Relaxed structures from a DFT study of interstitial C near the interface of SiO2 on 4H-SiC(11-20)

They can include metastable forms and reference structures, such as a clean host or a free molecule. Learned potentials proposed many of the starting structures, and made any amorphous part.

A periodic cell (C81H4O57Si106, charge -2), relaxed in r2SCAN:
248
Lattice="10.6618 0 0 0 10.0772 0 0.455 0.5969 26.1351" pbc="T T T"
C 8.102 2.114 0.513
Si 2.803 0.152 0.628
C 2.821 2.077 0.583
C 6.418 9.52 0.611
Si 8.12 0.209 0.712
Si 4.571 5.186 0.728
C 4.551 7.076 0.659
C 10.048 7.221 0.733
Si 6.344 7.623 0.665
Si 1.017 2.634 0.774
Si 6.328 2.724 0.773
C 0.934 4.53 0.773
C 6.337 4.595 0.813
Si 9.921 5.351 0.789
C 1.084 9.511 0.751
Si 1.173 7.667 0.903
Si 9.021 2.731 2.143
Si 5.443 0.15 2.167
Si 0.129 0.165 2.23
Si 3.695 2.667 2.196
C 3.685 4.55 2.238
C 7.27 7.108 2.212
Si 9.049 7.771 2.24
C 3.672 9.615 2.192
C 9.014 9.659 2.217
C 5.459 2.038 2.252
C 0.119 2.051 2.251
C 9.029 4.622 2.264
Si 1.911 5.162 2.298
Si 7.25 5.224 2.315
Si 3.715 7.71 2.265
C 1.981 7.031 2.379
C 2.795 2.055 3.739
C 8.127 2.093 3.708
C 6.352 9.618 3.714
Si 2.8 0.159 3.764
Si 8.122 0.199 3.756
Si 1.01 2.681 3.793
Si 6.35 2.685 3.788
C 1.022 4.56 3.811
C 6.35 4.574 3.809
Si 4.577 5.202 3.795
Si 9.916 5.217 3.816
C 4.605 7.098 3.776
C 9.921 7.116 3.773
Si 6.369 7.733 3.765
C 1.03 9.598 3.756
Si 1.045 7.708 3.862
Si 0.115 0.171 5.293
Si 5.466 0.165 5.297
C 0.11 2.039 5.278
C 5.472 2.061 5.317
Si 3.688 2.679 5.309
Si 9.025 2.706 5.287
C 3.697 4.571 5.322
C 9.024 4.59 5.329
Si 7.254 5.22 5.337
C 7.255 7.11 5.277
Si 3.693 7.714 5.346
Si 9.013 7.746 5.306
C 3.692 9.601 5.295
C 9.004 9.631 5.273
Si 1.912 5.181 5.369
C 1.924 7.078 5.387
Si 8.15 0.177 6.835
C 2.803 2.039 6.827
C 8.146 2.075 6.83
Si 1.003 2.608 6.831
C 1.004 4.436 6.815
C 4.652 7.098 6.83
C 9.876 7.14 6.816
Si 6.399 7.729 6.832
C 6.382 9.624 6.822
C 0.978 9.664 6.816
Si 6.377 2.706 6.855
C 6.371 4.586 6.863
Si 4.588 5.21 6.871
Si 9.951 5.237 6.874
Si 2.797 10.214 6.856
Si 1.055 7.731 6.95
Si 5.533 0.229 8.378
C 10.787 2.049 8.407
C 5.517 2.097 8.394
Si 3.708 2.645 8.377
Si 9.036 2.703 8.388
C 3.718 4.526 8.392
C 9.044 4.59 8.394
Si 1.873 4.928 8.408
Si 7.271 5.218 8.399
C 1.374 6.564 8.4
C 7.262 7.108 8.381
Si 9.036 7.729 8.389
C 2.193 7.803 8.406
Si 3.909 7.868 8.376
C 9.009 9.621 8.382
C 3.808 9.741 8.374
Si 10.784 10.246 8.393
C 2.794 2.032 9.91
C 8.14 2.073 9.934
Si 6.371 2.705 9.942
C 6.378 4.585 9.941
Si 4.594 5.206 9.913
Si 9.957 5.236 9.918
C 4.66 7.094 9.912
Si 1.052 7.733 9.858
Si 6.404 7.728 9.928
C 6.375 9.625 9.928
Si 2.787 10.206 9.897
Si 8.144 10.251 9.928
Si 0.998 2.609 9.99
C 1.01 4.439 10.006
C 9.881 7.139 9.964
C 0.966 9.671 9.971
Si 3.67 2.672 11.423
C 1.927 7.08 11.425
Si 3.695 7.701 11.392
Si 5.443 10.248 11.448
C 5.451 2.066 11.482
Si 9.008 2.704 11.475
C 3.705 4.557 11.459
C 9.039 4.589 11.462
Si 1.927 5.186 11.456
Si 7.268 5.218 11.469
C 7.279 7.109 11.476
Si 9.037 7.748 11.476
C 3.68 9.588 11.451
C 8.994 9.628 11.485
Si 10.761 10.262 11.497
C 10.752 2.061 11.569
C 2.736 2.029 12.917
C 4.639 7.033 12.899
C 8.075 2.052 13.011
Si 6.326 2.689 13.04
C 6.377 4.571 13.029
Si 4.596 5.16 12.995
Si 9.953 5.233 12.968
C 9.956 7.114 13.02
Si 1.078 7.731 12.978
Si 6.37 7.739 12.956
C 1 9.607 13.024
C 6.297 9.63 13
Si 2.764 10.221 12.976
Si 8.076 10.23 12.996
Si 1.015 2.723 13.073
C 1.084 4.618 13.062
Si 3.561 2.59 14.434
Si 8.972 2.731 14.447
Si 3.851 7.675 14.388
C 9.037 4.611 14.491
Si 7.283 5.3 14.499
C 2.07 7.201 14.528
C 7.259 7.161 14.511
Si 9.022 7.703 14.531
C 3.718 9.517 14.481
C 8.983 9.559 14.482
Si 10.698 10.208 14.516
C 5.348 2.037 14.573
C 10.718 2.03 14.605
C 3.721 4.495 14.593
Si 1.986 5.323 14.594
Si 5.441 10.219 14.579
H 8.498 9.935 15.39
H 2.868 2.085 15.637
O 4.748 7.261 15.742
O 0.961 5.06 15.84
O 3.044 9.479 15.808
O 5.47 2.694 15.891
O 6.432 5.009 15.873
Si 10.014 5.316 15.917
O 9.69 6.925 15.876
Si 1.775 8.401 15.942
O 0.547 9.457 15.885
O 6.188 9.466 15.851
O 8.442 2.347 15.979
O 0.334 2.42 16.023
Si 4.983 4.285 15.979
Si 6.286 7.817 15.965
Si 9.676 2.811 16.947
O 9.605 4.43 17.236
O 1.664 7.603 17.344
O 4.357 4.614 17.43
O 6.921 7.486 17.439
O 9.656 2.072 18.356
Si 1.733 7.786 18.935
Si 7.16 8.121 18.914
Si 4.558 4.274 18.98
O 8.606 8.87 18.98
O 3.312 8.025 19.225
O 5.861 9.066 19.166
O 4.006 2.807 19.293
O 6.124 4.309 19.362
O 0.635 8.911 19.357
O 3.699 10.425 19.622
O 1.404 6.465 19.828
Si 9.309 2.109 19.923
O 3.757 5.312 19.903
Si 4.405 9.02 19.86
Si 9.838 9.203 20.002
O 7.191 7.079 20.147
Si 3.301 1.741 20.247
O 7.759 2.438 20.191
O 1.71 1.994 20.25
O 9.694 0.656 20.471
O 10.166 3.204 20.743
Si 6.869 3.692 20.66
Si 2.47 5.702 20.79
Si 0.991 2.977 21.314
O 7.737 4.864 21.334
O 1.748 4.4 21.398
O 9.732 8.393 21.387
O 4.591 8.65 21.422
Si 7.173 6.351 21.591
O 3.721 1.772 21.804
O 5.789 3.257 21.757
O 3.016 6.613 22.018
O 5.653 6.358 22.163
Si 4.406 7.369 22.395
Si 5 2.205 22.677
O 8.111 7.004 22.73
O 1.018 2.297 22.789
Si 8.993 8.354 22.821
O 5.915 0.928 22.975
O 7.997 9.585 23.113
Si 7.204 0.666 23.924
O 8.085 2.033 23.916
O 4.403 7.889 23.915
O 4.529 2.893 24.042
O 10.044 3.771 24.039
O 10.137 8.28 23.963
Si 0.863 3.134 24.169
O 2.232 4.019 24.329
O 7.599 4.565 24.429
Si 8.648 3.305 24.755
Si 3.638 3.663 25.137
Si 3.962 8.347 25.396
Si 10.305 8.977 25.413
O 6.479 10.469 25.37
O 4.323 5.092 25.528
Si 7.768 5.792 25.513
O 7.446 7.415 25.456
O 0.966 9.956 25.52
O 3.873 9.987 25.479
O 9.144 10.111 25.512
O 0.763 2.45 25.63
H 6.018 2.888 25.737
O 9.38 5.648 25.677
O 2.471 7.742 25.708
H 1.916 5.527 26.04

A periodic cell (C81H4O57Si106, charge -2), relaxed in r2SCAN:
248
Lattice="10.6618 0 0 0 10.0772 0 0.455 0.5969 26.1351" pbc="T T T"
C 2.855 2.107 0.549
C 8.139 2.134 0.504
Si 2.851 0.176 0.551
C 4.585 7.107 0.636
C 6.465 9.541 0.596
Si 8.166 0.227 0.703
Si 4.599 5.22 0.705
C 10.084 7.24 0.731
Si 6.38 7.647 0.655
C 1.133 9.536 0.732
Si 1.053 2.657 0.769
Si 6.362 2.745 0.756
C 0.963 4.552 0.773
C 6.365 4.618 0.8
Si 9.951 5.371 0.787
Si 1.212 7.691 0.887
Si 5.499 0.168 2.138
Si 9.057 2.747 2.137
C 3.72 9.649 2.082
Si 0.18 0.187 2.224
C 0.154 2.072 2.249
C 5.495 2.06 2.232
Si 3.731 2.702 2.159
C 3.715 4.585 2.216
C 7.303 7.125 2.203
Si 3.754 7.748 2.246
Si 9.08 7.788 2.237
C 9.078 9.675 2.202
C 9.055 4.638 2.26
Si 1.939 5.188 2.295
Si 7.277 5.247 2.303
C 2.012 7.059 2.369
Si 2.854 0.205 3.637
C 2.823 2.101 3.69
C 8.173 2.098 3.704
C 6.461 9.637 3.668
Si 8.208 0.201 3.751
Si 1.039 2.696 3.794
Si 6.39 2.705 3.764
C 1.036 4.578 3.817
C 6.373 4.594 3.794
Si 9.929 5.228 3.816
Si 4.607 5.257 3.768
C 4.635 7.139 3.768
C 9.936 7.13 3.784
Si 1.062 7.742 3.84
Si 6.406 7.758 3.761
C 1.082 9.632 3.763
C 3.85 9.642 4.981
Si 5.56 0.185 5.236
Si 3.719 2.773 5.24
C 0.154 2.056 5.317
C 5.5 2.092 5.28
Si 9.039 2.688 5.296
C 3.708 4.639 5.29
C 9.027 4.574 5.328
Si 7.253 5.219 5.337
C 7.264 7.108 5.302
Si 9.046 7.735 5.344
Si 3.679 7.811 5.348
C 9.083 9.63 5.314
Si 0.223 0.161 5.377
Si 1.917 5.232 5.354
C 1.916 7.12 5.36
Si 3.482 0.446 6.565
C 8.131 2.058 6.835
C 2.827 2.175 6.768
Si 6.36 7.73 6.85
C 6.406 9.585 6.793
Si 1.027 2.67 6.858
Si 6.347 2.69 6.855
C 1.011 4.561 6.879
C 6.347 4.584 6.865
Si 4.571 5.238 6.864
Si 9.898 5.207 6.877
C 4.571 7.132 6.868
C 9.901 7.077 6.874
Si 1.079 7.728 6.939
Si 8.145 10.23 6.853
C 0.955 9.559 7.024
C 2.48 9.326 7.316
Si 5.245 0.194 8.172
C 5.439 2.081 8.393
C 10.775 2.057 8.423
Si 3.67 2.7 8.372
Si 8.997 2.676 8.396
C 3.667 4.58 8.409
C 8.997 4.562 8.408
Si 1.872 5.163 8.441
Si 7.222 5.205 8.41
C 7.22 7.093 8.401
Si 3.588 7.678 8.41
Si 8.997 7.717 8.396
C 8.96 9.608 8.426
C 1.843 7.001 8.483
Si 10.722 10.237 8.472
C 3.448 9.467 8.608
C 2.746 2.046 9.921
C 8.084 2.046 9.937
Si 6.31 2.668 9.94
Si 9.877 5.193 9.942
C 4.552 7.052 9.941
Si 6.296 7.736 9.912
C 6.23 9.616 9.889
Si 8.016 10.223 9.922
Si 0.974 2.667 9.976
C 0.983 4.54 9.985
C 6.331 4.556 9.951
Si 4.557 5.191 9.951
C 9.87 7.087 9.955
Si 0.981 7.706 9.97
C 0.92 9.606 10.023
Si 2.692 10.221 10.045
Si 3.624 2.662 11.449
Si 3.658 7.7 11.444
Si 5.381 10.231 11.448
C 5.399 2.052 11.496
C 10.72 2.059 11.548
Si 8.953 2.672 11.476
C 3.653 4.541 11.49
C 8.987 4.562 11.481
Si 1.887 5.192 11.5
Si 7.21 5.2 11.474
C 1.881 7.086 11.505
C 7.221 7.094 11.46
Si 8.986 7.724 11.475
C 8.921 9.608 11.486
Si 10.695 10.237 11.524
C 3.619 9.591 11.553
C 2.684 2.019 12.946
C 4.595 7.022 12.939
C 8.03 2.031 13.022
Si 6.277 2.671 13.047
C 6.33 4.556 13.042
Si 4.55 5.148 13.021
Si 9.901 5.216 12.987
C 9.9 7.099 13.032
Si 1.021 7.729 13.04
Si 6.328 7.728 12.964
C 6.243 9.617 13.015
Si 8.018 10.207 13.013
Si 0.967 2.707 13.084
C 1.032 4.605 13.082
C 0.935 9.604 13.064
Si 2.707 10.216 13.054
Si 3.807 7.667 14.43
Si 3.516 2.581 14.459
Si 8.92 2.714 14.462
C 8.987 4.595 14.506
Si 7.236 5.287 14.51
C 7.211 7.146 14.52
Si 8.968 7.689 14.546
C 3.66 9.51 14.547
C 8.929 9.544 14.505
C 5.303 2.025 14.585
C 10.666 2.019 14.614
C 3.675 4.485 14.617
Si 1.94 5.311 14.623
C 2.023 7.192 14.571
Si 5.393 10.206 14.598
Si 10.639 10.198 14.551
H 8.431 9.913 15.409
H 2.829 2.073 15.664
O 4.713 7.246 15.775
O 5.43 2.683 15.904
O 0.91 5.044 15.861
O 6.392 4.997 15.886
Si 9.963 5.302 15.934
O 9.645 6.911 15.885
O 3.019 9.444 15.889
O 0.51 9.454 15.914
O 6.149 9.454 15.866
O 8.401 2.328 15.997
O 0.292 2.42 16.025
Si 4.943 4.274 15.997
Si 6.251 7.806 15.981
Si 1.73 8.387 15.99
Si 9.639 2.798 16.96
O 9.552 4.416 17.251
O 4.32 4.608 17.445
O 6.916 7.477 17.441
O 1.602 7.573 17.378
O 9.655 2.053 18.364
Si 7.16 8.122 18.913
Si 4.546 4.276 18.994
Si 1.716 7.787 18.963
O 8.606 8.875 18.975
O 3.301 8.026 19.211
O 5.856 9.062 19.155
O 4.013 2.803 19.308
O 6.116 4.332 19.355
O 0.634 8.931 19.373
O 3.698 10.421 19.623
Si 9.302 2.105 19.932
O 3.737 5.312 19.91
O 1.388 6.48 19.871
Si 4.4 9.014 19.851
Si 9.829 9.205 20.01
O 7.203 7.087 20.148
O 7.752 2.449 20.172
Si 3.305 1.735 20.258
O 1.714 1.989 20.258
O 9.672 0.653 20.491
Si 6.869 3.706 20.647
O 10.165 3.194 20.75
Si 2.461 5.7 20.813
Si 0.99 2.969 21.323
O 7.751 4.868 21.321
O 1.738 4.395 21.409
O 9.731 8.38 21.385
O 4.591 8.634 21.408
Si 7.185 6.352 21.589
O 5.787 3.27 21.738
O 3.733 1.763 21.811
O 3.022 6.603 22.037
O 5.661 6.343 22.144
Si 4.419 7.356 22.388
Si 5.016 2.215 22.67
O 8.111 7.009 22.735
O 1.03 2.291 22.797
Si 9.003 8.355 22.825
O 5.947 0.948 22.964
O 8.019 9.597 23.104
Si 7.235 0.685 23.915
O 8.117 2.052 23.904
O 4.443 7.878 23.902
O 4.554 2.919 24.027
O 10.073 3.794 24.028
O 10.153 8.283 23.962
Si 0.887 3.152 24.166
O 2.253 4.043 24.309
O 7.633 4.586 24.419
Si 8.679 3.324 24.746
Si 3.663 3.697 25.116
O 7.486 7.437 25.448
Si 3.992 8.368 25.368
Si 10.331 8.991 25.407
O 3.88 10.009 25.381
O 6.513 10.487 25.359
O 4.351 5.125 25.504
Si 7.802 5.813 25.504
O 0.99 9.974 25.509
O 9.178 10.133 25.495
O 0.789 2.477 25.63
H 6.058 2.912 25.715
O 9.413 5.666 25.674
O 2.505 7.758 25.693
H 1.948 5.552 26.043

A periodic cell (C81H4O57Si106, charge -1, net moment 1 μB), relaxed in r2SCAN:
248
Lattice="10.6618 0 0 0 10.0772 0 0.455 0.5969 26.1351" pbc="T T T"
C 8.114 2.123 0.508
Si 2.817 0.164 0.608
C 2.835 2.088 0.575
C 4.567 7.086 0.646
C 6.431 9.529 0.603
Si 8.132 0.22 0.702
Si 4.584 5.197 0.712
C 10.062 7.231 0.724
Si 6.358 7.632 0.653
C 1.097 9.523 0.732
Si 1.031 2.645 0.759
Si 6.341 2.733 0.761
C 0.946 4.54 0.764
C 6.35 4.605 0.805
Si 9.933 5.361 0.777
Si 1.189 7.678 0.868
Si 9.032 2.739 2.13
Si 0.14 0.18 2.204
Si 5.46 0.159 2.154
C 5.473 2.047 2.246
C 0.131 2.064 2.243
Si 3.709 2.678 2.18
C 3.699 4.561 2.228
C 7.284 7.117 2.207
Si 3.735 7.721 2.24
Si 9.061 7.78 2.225
C 3.688 9.626 2.178
C 9.027 9.668 2.212
C 9.041 4.63 2.257
Si 1.926 5.173 2.279
Si 7.262 5.233 2.303
C 2 7.042 2.343
Si 2.813 0.174 3.738
Si 8.138 0.204 3.749
C 2.806 2.068 3.729
C 8.142 2.099 3.706
C 1.041 9.615 3.734
C 6.369 9.624 3.71
Si 1.023 2.697 3.777
Si 6.362 2.692 3.778
C 1.033 4.575 3.804
C 6.364 4.582 3.805
Si 4.592 5.21 3.778
Si 9.925 5.223 3.803
C 4.628 7.108 3.76
C 9.932 7.124 3.766
Si 1.052 7.722 3.799
Si 6.396 7.741 3.759
Si 0.129 0.207 5.262
Si 5.48 0.172 5.282
C 0.122 2.07 5.277
C 5.479 2.068 5.309
Si 3.698 2.694 5.289
Si 9.027 2.713 5.283
C 3.702 4.585 5.308
C 9.037 4.598 5.329
Si 1.923 5.199 5.348
Si 7.262 5.22 5.335
C 1.929 7.1 5.318
C 7.282 7.114 5.294
Si 3.712 7.722 5.306
Si 9.051 7.74 5.314
C 3.705 9.614 5.276
C 9.026 9.632 5.28
Si 2.819 0.185 6.821
Si 8.151 0.176 6.834
C 2.814 2.062 6.816
C 8.149 2.073 6.827
Si 1.012 2.628 6.834
C 1.024 4.485 6.832
C 4.625 7.1 6.822
Si 6.389 7.728 6.833
Si 1.043 7.869 6.783
C 6.378 9.62 6.818
C 1.008 9.724 6.783
Si 6.376 2.7 6.852
C 6.371 4.584 6.86
Si 4.586 5.201 6.861
Si 9.951 5.218 6.876
C 9.958 7.125 6.853
C 2.014 7.684 8.271
Si 3.787 7.859 8.325
Si 5.516 0.203 8.375
C 10.79 2.042 8.407
C 5.515 2.07 8.391
Si 3.723 2.624 8.376
Si 9.031 2.692 8.391
C 3.735 4.486 8.379
C 9.039 4.583 8.395
Si 7.261 5.212 8.4
C 7.26 7.105 8.375
Si 9.041 7.727 8.404
C 9.019 9.615 8.381
C 3.76 9.718 8.362
Si 10.796 10.238 8.398
Si 1.894 4.816 8.459
C 1.626 6.451 8.832
C 2.793 2.028 9.91
C 8.132 2.066 9.935
Si 6.359 2.697 9.945
C 6.359 4.584 9.938
Si 4.566 5.204 9.911
Si 9.941 5.2 9.939
C 4.575 7.107 9.874
Si 1.011 7.724 9.944
Si 6.361 7.723 9.913
C 6.357 9.615 9.923
Si 2.787 10.222 9.917
Si 8.134 10.242 9.93
Si 0.982 2.57 10.018
C 0.978 4.379 10.043
C 9.874 7.114 9.959
C 0.98 9.658 9.986
Si 3.66 2.673 11.433
Si 3.677 7.701 11.422
C 5.442 2.063 11.484
Si 8.994 2.69 11.488
C 3.687 4.558 11.459
C 9.019 4.577 11.474
Si 1.906 5.189 11.473
Si 7.247 5.207 11.475
C 1.913 7.101 11.502
C 7.249 7.1 11.46
Si 9.018 7.732 11.479
C 3.672 9.589 11.46
C 8.984 9.613 11.483
Si 5.436 10.245 11.456
Si 10.754 10.245 11.524
C 10.735 2.035 11.587
C 2.724 2.027 12.921
C 4.628 7.029 12.907
C 8.064 2.043 13.018
Si 6.315 2.683 13.049
C 6.361 4.565 13.032
Si 4.579 5.155 13.004
Si 9.937 5.226 12.985
C 9.935 7.108 13.027
Si 1.062 7.733 13.036
Si 6.358 7.733 12.963
C 0.988 9.604 13.049
C 6.287 9.625 13.002
Si 2.751 10.219 12.992
Si 8.066 10.222 13.006
Si 1.002 2.717 13.089
C 1.069 4.614 13.077
Si 3.549 2.586 14.444
Si 3.836 7.669 14.406
Si 8.959 2.724 14.461
C 9.02 4.603 14.5
Si 7.269 5.294 14.507
C 7.244 7.155 14.513
Si 9.004 7.696 14.544
C 3.705 9.512 14.491
C 8.971 9.553 14.492
Si 10.684 10.208 14.54
C 5.336 2.032 14.578
C 10.707 2.027 14.618
C 3.707 4.491 14.6
Si 1.971 5.317 14.618
C 2.057 7.196 14.566
Si 5.429 10.214 14.589
H 8.479 9.929 15.396
H 2.851 2.077 15.64
O 4.74 7.256 15.749
O 3.035 9.481 15.818
O 5.456 2.689 15.894
O 0.942 5.049 15.857
O 6.418 5.004 15.876
Si 9.996 5.308 15.934
O 9.676 6.917 15.881
O 0.536 9.456 15.904
O 6.18 9.46 15.852
O 8.43 2.335 15.988
O 0.321 2.421 16.03
Si 4.97 4.28 15.991
Si 6.277 7.812 15.975
Si 1.767 8.401 15.974
Si 9.662 2.802 16.961
O 9.58 4.421 17.246
O 4.341 4.614 17.435
O 6.925 7.481 17.438
O 1.651 7.6 17.368
O 9.657 2.057 18.364
Si 7.164 8.123 18.914
Si 4.551 4.276 18.988
Si 1.731 7.792 18.959
O 8.61 8.873 18.973
O 3.313 8.023 19.23
O 5.862 9.065 19.155
O 4.013 2.803 19.293
O 6.119 4.323 19.36
O 0.639 8.925 19.369
O 3.699 10.422 19.623
Si 9.304 2.105 19.931
O 3.743 5.308 19.909
O 1.396 6.476 19.855
Si 4.409 9.02 19.857
Si 9.835 9.206 20.004
O 7.199 7.086 20.149
Si 3.301 1.74 20.245
O 1.711 1.999 20.245
O 7.752 2.441 20.18
O 9.681 0.654 20.488
O 10.162 3.2 20.748
Si 6.869 3.698 20.652
Si 2.464 5.702 20.806
Si 0.99 2.977 21.312
O 7.746 4.863 21.328
O 1.74 4.402 21.413
O 9.725 8.383 21.382
O 4.604 8.646 21.416
Si 7.18 6.348 21.588
O 3.72 1.774 21.803
O 5.792 3.262 21.753
O 3.023 6.612 22.031
O 5.659 6.347 22.156
Si 4.419 7.364 22.386
Si 5.003 2.208 22.667
O 8.109 6.999 22.738
O 1.023 2.291 22.788
Si 8.992 8.349 22.815
O 5.918 0.931 22.97
O 8.002 9.582 23.117
Si 7.208 0.669 23.913
O 8.092 2.034 23.913
O 4.436 7.894 23.905
O 4.542 2.895 24.039
O 10.055 3.777 24.036
O 10.141 8.279 23.957
Si 0.872 3.135 24.159
O 2.239 4.024 24.327
O 7.607 4.568 24.424
Si 8.658 3.309 24.74
Si 3.65 3.672 25.122
Si 3.981 8.357 25.374
Si 10.314 8.984 25.396
O 6.489 10.478 25.367
O 4.333 5.101 25.52
Si 7.782 5.8 25.499
O 7.465 7.425 25.454
O 0.982 9.959 25.502
O 3.888 9.997 25.466
O 9.162 10.122 25.51
O 0.772 2.455 25.627
H 6.028 2.894 25.73
O 9.392 5.655 25.67
O 2.488 7.751 25.68
H 1.927 5.536 26.029

A periodic cell (C81H4O57Si106, charge -1, net moment 1 μB), relaxed in r2SCAN:
248
Lattice="10.6618 0 0 0 10.0772 0 0.455 0.5969 26.1351" pbc="T T T"
C 8.14 2.134 0.507
Si 2.849 0.176 0.558
C 2.856 2.105 0.554
C 4.584 7.106 0.639
C 6.466 9.54 0.595
Si 8.168 0.229 0.701
Si 4.6 5.218 0.702
C 10.085 7.239 0.733
Si 6.379 7.645 0.651
C 1.134 9.534 0.739
Si 1.054 2.656 0.765
Si 6.364 2.746 0.752
C 0.963 4.55 0.773
C 6.365 4.617 0.799
Si 9.952 5.371 0.782
Si 1.211 7.689 0.886
Si 5.5 0.17 2.13
Si 9.057 2.747 2.131
C 3.72 9.646 2.101
Si 0.181 0.187 2.225
C 5.496 2.06 2.235
Si 3.732 2.702 2.156
C 3.714 4.584 2.219
C 7.303 7.125 2.204
Si 3.752 7.743 2.24
Si 9.081 7.787 2.232
C 9.08 9.674 2.205
C 0.155 2.072 2.252
C 9.055 4.637 2.26
Si 1.937 5.186 2.291
Si 7.278 5.245 2.297
C 2.011 7.057 2.372
Si 2.855 0.209 3.644
Si 8.21 0.203 3.745
C 2.824 2.102 3.698
C 8.173 2.099 3.705
C 6.465 9.633 3.661
Si 1.036 2.697 3.792
Si 6.392 2.709 3.759
C 1.034 4.577 3.817
C 6.372 4.597 3.795
Si 9.927 5.227 3.812
Si 4.605 5.255 3.764
C 4.634 7.14 3.769
C 9.934 7.131 3.786
Si 1.06 7.738 3.838
Si 6.408 7.752 3.755
C 1.084 9.631 3.776
C 3.871 9.651 5.009
Si 5.581 0.192 5.198
Si 3.725 2.777 5.233
C 0.152 2.056 5.321
C 5.5 2.092 5.281
Si 9.036 2.691 5.293
C 3.706 4.638 5.292
C 9.025 4.576 5.328
Si 1.915 5.229 5.35
Si 7.251 5.22 5.336
C 7.26 7.114 5.307
Si 9.044 7.732 5.341
Si 3.683 7.797 5.339
C 9.066 9.629 5.32
Si 0.206 0.161 5.375
C 1.916 7.119 5.36
Si 3.388 0.437 6.544
C 8.127 2.064 6.836
C 2.835 2.168 6.773
Si 6.349 7.731 6.847
C 6.36 9.609 6.801
Si 8.131 0.164 6.854
Si 1.019 2.672 6.863
Si 6.348 2.694 6.852
C 1.014 4.561 6.88
C 6.344 4.584 6.866
Si 4.569 5.235 6.862
Si 9.896 5.202 6.876
C 4.568 7.129 6.862
C 9.896 7.073 6.874
Si 1.064 7.715 6.938
C 0.93 9.549 7.026
C 2.454 9.293 7.293
Si 5.33 10.252 8.291
C 5.437 2.069 8.39
C 10.772 2.056 8.424
Si 3.671 2.703 8.381
Si 8.994 2.681 8.397
C 3.668 4.579 8.406
C 8.995 4.564 8.408
Si 1.873 5.165 8.444
Si 7.221 5.206 8.408
C 7.216 7.098 8.396
Si 3.586 7.691 8.387
Si 8.996 7.714 8.396
C 8.949 9.609 8.422
C 1.847 7.007 8.485
C 3.493 9.521 8.546
Si 10.713 10.236 8.475
C 8.082 2.05 9.938
C 2.747 2.054 9.917
Si 6.31 2.675 9.945
C 6.327 4.561 9.948
Si 9.877 5.194 9.944
C 4.543 7.066 9.928
Si 6.297 7.721 9.916
C 6.238 9.612 9.9
Si 8.032 10.23 9.93
Si 0.971 2.672 9.978
C 0.983 4.543 9.984
Si 4.552 5.197 9.95
C 9.869 7.089 9.952
Si 0.979 7.703 9.973
C 0.935 9.605 10.01
Si 2.701 10.236 10.023
Si 3.656 7.699 11.447
C 5.4 2.055 11.495
C 10.722 2.06 11.544
Si 3.624 2.669 11.452
Si 8.955 2.676 11.481
C 3.653 4.547 11.487
C 8.987 4.565 11.48
Si 1.885 5.194 11.504
Si 7.21 5.199 11.477
C 1.88 7.087 11.504
C 7.221 7.096 11.458
Si 8.989 7.723 11.478
C 3.617 9.593 11.531
C 8.926 9.609 11.482
Si 5.377 10.238 11.464
Si 10.705 10.239 11.524
C 2.686 2.022 12.94
C 4.596 7.025 12.934
C 8.033 2.034 13.021
C 6.33 4.559 13.04
Si 4.55 5.15 13.025
Si 9.901 5.218 12.992
C 9.9 7.101 13.03
Si 1.021 7.73 13.044
Si 6.329 7.728 12.968
C 6.246 9.618 13.01
Si 2.706 10.219 13.046
Si 8.022 10.212 13.014
Si 0.968 2.71 13.087
Si 6.28 2.676 13.052
C 1.033 4.607 13.081
C 0.937 9.605 13.06
Si 3.806 7.669 14.43
Si 3.517 2.583 14.46
Si 8.923 2.717 14.466
C 8.988 4.597 14.505
Si 7.238 5.289 14.513
C 7.211 7.148 14.519
Si 8.968 7.69 14.549
C 3.662 9.512 14.535
C 8.93 9.546 14.502
C 5.305 2.027 14.585
C 10.669 2.022 14.614
C 3.676 4.487 14.616
Si 1.941 5.313 14.627
C 2.023 7.194 14.569
Si 5.393 10.209 14.601
Si 10.64 10.201 14.553
H 8.433 9.917 15.406
H 2.825 2.07 15.658
O 4.713 7.249 15.769
O 5.427 2.683 15.901
O 0.91 5.045 15.86
O 6.391 4.997 15.884
Si 9.963 5.303 15.939
O 9.647 6.912 15.882
O 0.509 9.453 15.911
O 3.015 9.453 15.871
O 6.151 9.455 15.86
O 8.403 2.327 15.995
O 0.293 2.423 16.021
Si 4.943 4.275 16.004
Si 6.251 7.806 15.987
Si 1.731 8.389 15.993
Si 9.639 2.796 16.965
O 9.55 4.415 17.25
O 4.319 4.609 17.447
O 6.918 7.477 17.441
O 1.61 7.575 17.377
O 9.658 2.05 18.365
Si 7.162 8.121 18.917
Si 4.545 4.274 19
Si 1.72 7.786 18.966
O 8.609 8.87 18.972
O 3.306 8.023 19.209
O 5.857 9.061 19.152
O 4.014 2.8 19.306
O 6.117 4.33 19.355
O 0.636 8.928 19.37
O 3.697 10.418 19.623
Si 9.302 2.101 19.934
O 3.738 5.309 19.916
O 1.391 6.477 19.871
Si 4.402 9.012 19.851
Si 9.832 9.201 20.008
O 7.752 2.446 20.17
O 7.201 7.087 20.153
Si 3.305 1.733 20.256
O 1.714 1.99 20.257
O 9.672 0.649 20.491
Si 6.871 3.704 20.646
O 10.163 3.191 20.754
Si 2.46 5.698 20.817
Si 0.99 2.967 21.322
O 7.752 4.865 21.323
O 1.737 4.394 21.416
O 9.732 8.376 21.384
O 4.595 8.632 21.408
Si 7.186 6.349 21.592
O 5.79 3.267 21.74
O 3.731 1.763 21.811
O 3.022 6.602 22.041
O 5.663 6.34 22.153
Si 4.421 7.354 22.386
Si 5.016 2.212 22.666
O 8.114 7.003 22.741
O 1.031 2.288 22.798
Si 9.005 8.349 22.822
O 5.943 0.943 22.966
O 8.021 9.59 23.112
Si 7.233 0.68 23.91
O 8.117 2.046 23.908
O 4.444 7.88 23.903
O 4.557 2.912 24.03
O 10.075 3.794 24.034
O 10.156 8.28 23.963
Si 0.888 3.147 24.163
O 2.252 4.04 24.317
O 7.63 4.58 24.421
Si 8.679 3.321 24.739
Si 3.664 3.693 25.111
O 7.485 7.437 25.45
Si 3.993 8.367 25.366
Si 10.334 8.99 25.403
O 3.888 10.008 25.4
O 6.515 10.486 25.362
O 4.35 5.121 25.508
Si 7.801 5.812 25.498
O 0.994 9.972 25.517
O 9.183 10.131 25.501
O 0.789 2.472 25.632
H 6.056 2.905 25.717
O 9.411 5.667 25.674
O 2.506 7.756 25.697
H 1.948 5.549 26.042
